Relaxed structures from a DFT study of the recoil ejection of Cl from the surface of Si(100)-(2×1), with one H on each dimer atom, then modified (added HCl: 0.8 per nm²)

They can include metastable forms, forms that only their symmetry keeps from distorting, and reference structures, such as a clean host or a free molecule. Many lattices were held, and may come from another functional. Learned potentials proposed many of the starting structures, and made any amorphous part.

A slab (1 Cl, 25 H and 56 Si atoms), relaxed in r2SCAN with the first 32 atoms held:
82
Lattice="10.8715 0 0 0 10.8715 0 0 0 24.8" pbc="T T F"
H 0.806 0.806 2.006
H 6.239 0.804 2
H 1.912 1.912 2.006
H 7.35 1.914 2
H 3.524 3.524 2.006
H 8.957 3.522 2
H 4.63 4.63 2.006
H 10.068 4.632 2
H 0.804 6.239 2
H 6.242 6.242 2.006
H 7.348 7.348 2.006
H 1.914 7.35 2
H 3.522 8.957 2
H 8.959 8.959 2.006
H 4.632 10.068 2
H 10.066 10.066 2.006
Si 0 0 2.928
Si 5.436 0 2.928
Si 2.718 2.718 2.928
Si 8.154 2.718 2.928
Si 0 5.436 2.928
Si 5.436 5.436 2.928
Si 2.718 8.154 2.928
Si 8.154 8.154 2.928
Si 4.077 1.359 4.287
Si 9.513 1.359 4.287
Si 1.359 4.077 4.287
Si 6.795 4.077 4.287
Si 4.077 6.795 4.287
Si 9.513 6.795 4.287
Si 1.359 9.513 4.287
Si 6.795 9.513 4.287
Si 8.149 0.017 5.644
Si 5.439 2.703 5.644
Si 10.846 2.743 5.644
Si 2.702 5.44 5.645
Si 8.176 5.415 5.64
Si 0.018 8.147 5.644
Si 5.413 8.177 5.641
Si 2.742 10.847 5.643
Si 1.359 1.36 6.916
Si 6.794 6.795 6.915
Si 6.794 1.36 7.039
Si 4.05 4.051 6.964
Si 1.36 6.794 7.042
Si 9.54 9.538 6.959
Si 9.509 4.082 7.081
Si 4.077 9.51 7.081
Si 5.433 5.433 8.232
Si 8.162 8.156 8.229
Si 0.044 0.036 8.297
Si 2.676 2.675 8.302
Si 5.46 0.011 8.447
Si 8.121 2.715 8.447
Si 0.009 5.462 8.453
Si 2.712 8.123 8.452
Si 9.551 1.323 9.719
Si 4.041 1.405 9.734
Si 1.403 4.037 9.735
Si 6.715 4.152 9.72
Si 4.153 6.715 9.719
Si 9.44 6.871 9.719
Si 6.862 9.434 9.706
Si 1.318 9.547 9.734
Si 3.225 4.929 10.947
Si 7.647 5.944 10.934
Si 5.945 7.644 10.935
Si 10.37 8.654 10.944
Si 8.658 10.364 10.91
Si 4.934 3.222 10.95
Si 10.774 2.809 11.067
Si 2.814 10.777 11.064
H 9.797 3.782 11.632
H 3.786 9.805 11.639
H 2.138 0.578 12.201
H 0.568 2.133 12.208
H 5.316 2.859 12.345
H 2.862 5.312 12.341
H 8.012 5.579 12.332
H 5.581 8.017 12.33
H 10.705 8.3 12.353
Cl 8.11 0.026 12.846
